Relaxed point defects in ThInAg2 (Fm-3m)

Each is one defect in a periodic cell, named by the atoms that it adds and removes. Nearby atoms may have rearranged, and its site needn't be the most stable one. Unless it was free, the lattice is the bulk crystal's, which may come from another functional.

One In vacancy (Ag24In11Th12), relaxed in r2SCAN:
47
Lattice="7.1417 0 7.1417 0 -7.1417 -7.1417 0 0 -21.425" pbc="T T T"
In 0.049 -7.093 -24.991
Ag 1.936 -5.205 -23.361
In 3.566 -7.093 -21.474
In 0.049 -3.576 -21.474
Th 3.568 -3.574 -21.266
Ag 5.397 -5.482 -19.68
Ag 1.659 -1.745 -19.68
Ag 1.731 -5.411 -19.6
Th 0 -3.571 -17.854
Th 6.983 -3.574 -17.851
Th 3.568 -0.159 -17.851
In 3.526 -3.616 -17.809
Ag 1.726 -5.415 -16.01
Ag 5.317 -5.411 -16.014
Ag 1.731 -1.825 -16.014
Ag 5.397 -1.745 -15.943
Th 3.571 -3.571 -14.283
Th 0 0 -14.283
Ag 1.745 -5.397 -12.624
Ag 5.411 -5.317 -12.552
Ag 1.825 -1.731 -12.552
Ag 5.415 -1.726 -12.557
In 3.616 -3.526 -10.758
Th 3.574 -6.983 -10.716
Th 0.159 -3.568 -10.716
Th 3.571 0 -10.712
Ag 5.411 -1.731 -8.966
Ag 1.774 -5.368 -8.915
Ag 5.482 -5.397 -8.887
Ag 1.745 -1.659 -8.887
Th 3.574 -3.568 -7.301
Th 0.07 -7.072 -7.212
In 0 -3.571 -7.142
In 7.093 -3.566 -7.093
In 3.576 -0.049 -7.093
Ag 1.967 -5.175 -5.179
Ag 5.175 -5.179 -5.175
Ag 1.963 -1.967 -5.175
Ag 5.205 -1.936 -5.205
In 0 0 -3.571
In 7.093 -0.049 -3.576
Ag 5.179 -5.175 -1.967
Ag 1.967 -1.963 -1.967
Ag 5.175 -1.967 -1.963
In 3.571 0 0
Th 7.072 -0.07 0.07
Ag 5.368 -1.774 1.774
